Relaxed structures: AuSe6Br2

One point defect at a time was put into AuSe6Br2: Se-on-Br antisite; Au interstitial. The perfect cell has 27 atoms. Its lattice was held, and the atoms relaxed.

A neutral Se-on-Br antisite in AuSe6Br2 (P-1), 27-atom cell, relaxed in r2SCAN+D3(BJ):
27
Lattice="-3.896 4.6879 -7.191 -3.7244 3.0385 7.5269 5.314 7.6685 -0.007" pbc="T T T"
Se 0.773 9.108 -5.384
Se 1.961 11.166 -5.016
Se -2.628 7.783 -3.679
Se 1.678 7.836 -3.682
Se 0.773 12.282 -3.264
Se -3.873 8.871 -1.945
Se 0.456 8.887 -1.932
Se -2.636 10.896 -1.498
Se -3.233 3.999 -1.4
Se -1.869 5.878 -1.074
Br 2.569 5.998 -1.004
Br -0.862 13.671 -0.828
Au -0.044 0.072 0.056
Au -3.346 7.572 0.125
Au 0.997 7.616 0.094
Br -1.654 1.809 1.208
Br -0.584 9.246 1.173
Br -4.848 9.342 1.317
Se 0.32 4.376 1.798
Se -4.111 4.427 1.949
Se -2.735 6.349 2.217
Se 1.6 6.377 2.204
Se -3.221 3.162 3.698
Se 0.369 7.465 3.945
Se -3.802 7.61 3.996
Se -4.361 4.374 5.459
Se -2.988 6.293 5.752

A neutral Se-on-Br antisite in AuSe6Br2 (P-1), 27-atom cell, relaxed in rVV10:
27
Lattice="-3.5082 4.6446 -7.1208 -3.9574 2.9846 7.7636 5.4236 7.7958 -0.2238" pbc="T T T"
Se 1.06 9.123 -5.579
Se 2.351 11.178 -5.133
Se 1.924 7.856 -3.751
Se -2.313 7.696 -3.58
Se 1.115 12.394 -3.388
Se 0.711 9.057 -2.03
Se -3.567 8.886 -1.857
Se -2.261 10.963 -1.376
Se -3.064 3.837 -1.237
Br 2.768 5.951 -1.097
Se -1.616 5.776 -0.831
Br -0.531 13.63 -0.796
Au 1.104 7.69 0.04
Au -0.042 0.059 0.051
Au -3.149 7.56 0.277
Br -1.712 1.851 1.25
Br -0.522 9.471 1.172
Br -4.729 9.388 1.432
Se 0.193 4.344 1.763
Se -4.189 4.337 2.072
Se 1.572 6.371 2.186
Se -2.719 6.284 2.438
Se -3.304 3.08 3.913
Se 0.322 7.572 3.921
Se -3.857 7.656 4.157
Se -4.482 4.378 5.658
Se -3.032 6.342 5.996

A neutral Au interstitial in AuSe6Br2 (P-1), 27-atom cell, relaxed in r2SCAN+D3(BJ):
{"group": "P-1", "cell": {"a": 8.931, "b": 9.33, "c": 9.427, "alpha": 100.02, "beta": 107.54, "gamma": 92.38}, "sites": [["Au", "1b", 0, 0, 0.5], ["Au", "1c", 0, 0.5, 0], ["Au", "2i", 0.3265, 0.3225, 0.8265], ["Br", "2i", 0.0365, 0.3528, 0.6675], ["Br", "2i", 0.3389, 0.9915, 0.6461], ["Br", "2i", 0.3769, 0.6752, 0.0153], ["Se", "2i", 0.0038, 0.278, 0.2839], ["Se", "2i", 0.0088, 0.7465, 0.9734], ["Se", "2i", 0.0464, 0.0274, 0.2663], ["Se", "2i", 0.2801, 0.272, 0.0642], ["Se", "2i", 0.3227, 0.0245, 0.0559], ["Se", "2i", 0.3363, 0.0209, 0.3085], ["Se", "2i", 0.3395, 0.6349, 0.3606], ["Se", "2i", 0.3501, 0.6271, 0.61], ["Se", "2i", 0.3821, 0.3715, 0.5916]]}

A neutral Au interstitial in AuSe6Br2 (P-1), 27-atom cell, relaxed in rVV10:
{"group": "P-1", "cell": {"a": 9.197, "b": 9.211, "c": 9.499, "alpha": 90.04, "beta": 102.41, "gamma": 108.97}, "sites": [["Au", "1b", 0, 0, 0.5], ["Au", "1d", 0.5, 0, 0], ["Au", "2i", 0.1663, 0.6642, 0.676], ["Br", "2i", 0.0032, 0.6488, 0.3188], ["Br", "2i", 0.3322, 0.6927, 0.0239], ["Br", "2i", 0.352, 0.9705, 0.6432], ["Se", "2i", 0.0262, 0.0016, 0.2552], ["Se", "2i", 0.0503, 0.326, 0.0135], ["Se", "2i", 0.0752, 0.2908, 0.2714], ["Se", "2i", 0.2688, 0.0635, 0.0409], ["Se", "2i", 0.3074, 0.0207, 0.2988], ["Se", "2i", 0.3187, 0.3419, 0.0194], ["Se", "2i", 0.3531, 0.3313, 0.6356], ["Se", "2i", 0.3801, 0.65, 0.3669], ["Se", "2i", 0.4065, 0.6093, 0.6268]]}
